Relaxed surfaces of Co2MnTa (Fm-3m)

Miller indices refer to the conventional cell with roughly a = 6.0 Å. A slab's termination, or an adsorbate's site, needn't be the most stable one. Unless it was free, the lattice is the bulk crystal's, which may come from another functional.

A (110) slab (10 Co, 5 Mn and 5 Ta atoms, net moment 28.9 μB), relaxed in r2SCAN:
20
Lattice="4.2067 0 0 0 5.9492 0 0 0 23.3134" pbc="T T F"
Mn 0 0 7.402
Ta 0 2.975 7.529
Co 2.103 1.501 7.554
Co 2.103 4.448 7.554
Mn 2.103 2.975 9.546
Ta 2.103 0 9.554
Co 0 1.494 9.559
Co 0 4.455 9.559
Mn 0 0 11.657
Co 2.103 1.495 11.657
Ta 0 2.975 11.657
Co 2.103 4.455 11.657
Ta 2.103 0 13.759
Co 0 1.494 13.755
Mn 2.103 2.975 13.767
Co 0 4.455 13.755
Co 2.103 1.501 15.76
Ta 0 2.975 15.785
Co 2.103 4.448 15.76
Mn 0 0 15.912

A (331) slab (32 Co, 16 Mn and 16 Ta atoms, net moment 96.4 μB), relaxed in r2SCAN:
64
Lattice="4.2067 0 0 0 18.3367 0 0 0 25.8187" pbc="T T F"
Mn 0 0.093 7.511
Co 0 7.639 7.917
Co 2.103 16.892 7.922
Ta 0 15.496 8.244
Ta 2.103 6.22 8.263
Co 2.103 14.032 8.543
Co 0 4.81 8.571
Mn 2.103 3.301 8.761
Mn 0 12.543 8.774
Co 2.103 11.096 9.221
Co 0 1.927 9.285
Ta 2.103 0.532 9.455
Ta 0 9.647 9.559
Co 2.103 8.202 9.78
Co 0 17.388 9.864
Mn 0 6.741 10.186
Mn 2.103 15.933 10.19
Co 2.103 5.302 10.517
Co 0 14.482 10.524
Ta 2.103 13.012 10.832
Ta 0 3.844 10.874
Co 2.103 2.433 11.227
Co 0 11.576 11.216
Mn 2.103 10.138 11.529
Mn 0 0.973 11.565
Co 0 8.695 11.889
Co 2.103 17.861 11.881
Ta 2.103 7.24 12.211
Ta 0 16.414 12.235
Co 0 5.797 12.58
Co 2.103 14.952 12.552
Mn 2.103 4.345 12.924
Mn 0 13.509 12.895
Co 2.103 12.057 13.239
Co 0 2.902 13.266
Ta 2.103 1.44 13.584
Ta 0 10.614 13.607
Co 2.103 9.159 13.93
Co 0 18.33 13.938
Mn 0 7.716 14.29
Mn 2.103 16.881 14.254
Co 2.103 6.278 14.602
Co 0 15.422 14.591
Ta 2.103 14.01 14.945
Ta 0 4.842 14.987
Co 2.103 3.372 15.295
Co 0 12.552 15.301
Mn 0 1.921 15.629
Mn 2.103 11.113 15.633
Co 2.103 0.466 15.954
Co 0 9.652 16.039
Ta 2.103 8.207 16.26
Ta 0 17.322 16.363
Co 2.103 15.927 16.534
Co 0 6.758 16.598
Mn 2.103 5.311 17.045
Mn 0 14.554 17.057
Co 2.103 13.044 17.248
Co 0 3.822 17.276
Ta 2.103 2.358 17.575
Ta 0 11.634 17.556
Co 0 0.962 17.897
Co 2.103 10.215 17.902
Mn 2.103 17.761 18.308

A (111) slab (6 Co, 3 Mn and 3 Ta atoms, net moment 18.3 μB), relaxed in r2SCAN with the first 4 atoms held:
12
Lattice="4.2067 0 0 -2.1034 3.6431 0 0 0 24.3456" pbc="T T F"
Mn 0 2.429 10.885
Co 2.103 1.214 11.743
Ta 0 0 12.602
Co 0 2.429 13.461
Mn 0 0 7.496
Co 0 2.429 8.479
Ta 2.103 1.214 9.095
Co 0 0 10.064
Mn 2.103 1.214 14.317
Co 0 0 15.206
Ta 0 2.429 15.932
Co 2.103 1.214 16.754

A (211) slab (18 Co, 9 Mn and 9 Ta atoms, net moment 55.6 μB), relaxed in r2SCAN:
36
Lattice="4.2067 0 0 0 10.3043 0 0 0 24.615" pbc="T T F"
Mn 0 6.897 7.483
Ta 0 1.756 7.616
Co 0 4.276 7.573
Co 0 9.48 7.57
Co 2.103 0.859 8.65
Mn 2.103 3.452 8.583
Co 2.103 6.014 8.694
Ta 2.103 8.594 8.68
Co 0 2.571 9.867
Ta 0 5.155 9.87
Co 0 7.728 9.885
Mn 0 10.296 9.891
Ta 2.103 1.72 11.093
Co 2.103 4.288 11.099
Mn 2.103 6.858 11.09
Co 2.103 9.44 11.093
Co 0 0.866 12.303
Mn 0 3.435 12.307
Co 0 6.003 12.312
Ta 0 8.587 12.307
Mn 2.103 0.012 13.525
Co 2.103 2.582 13.516
Ta 2.103 5.15 13.522
Co 2.103 7.733 13.522
Ta 0 1.714 14.745
Co 0 4.298 14.748
Mn 0 6.878 14.724
Co 0 9.446 14.73
Co 2.103 0.855 15.921
Ta 2.103 8.58 15.935
Mn 2.103 3.417 16.032
Co 2.103 6.01 15.965
Co 0 2.593 17.042
Ta 0 5.113 16.999
Co 0 7.694 17.045
Mn 0 10.277 17.132
